Relaxed point defects in Ba3Gd4O9 (R3)

Each is one defect in a periodic cell, named by the atoms that it adds and removes. Nearby atoms may have rearranged, and its site needn't be the most stable one. Unless it was free, the lattice is the bulk crystal's, which may come from another functional.

One interstitial O atom (Ba3Gd4O10), relaxed in r2SCAN with the lattice free:
17
Lattice="3.1195 5.3549 0.0292 0.0311 -10.7278 -0.0923 0.0986 -17.9536 -8.7813" pbc="T T T"
O 1.138 -20.628 -8.747
O 2.223 -21.166 -7.898
O 2.611 -18.017 -7.859
O 1.685 -14.607 -7.808
Gd 3.101 -16.052 -6.833
Gd 0.086 -14.203 -6.182
O 1.226 -9.395 -5.17
O 1.47 -15.658 -5.089
O 0.58 -12.407 -4.984
Ba 0.102 -17.819 -4.452
Gd 0.106 -10.654 -3.524
Ba 0.15 -14.223 -2.457
O 1.943 -11.167 -2.29
O 1.846 -6.55 -2.161
O 2.86 -3.485 -2.19
Gd 0.061 -7.083 -0.843
Ba 0.068 -0.077 -0.003
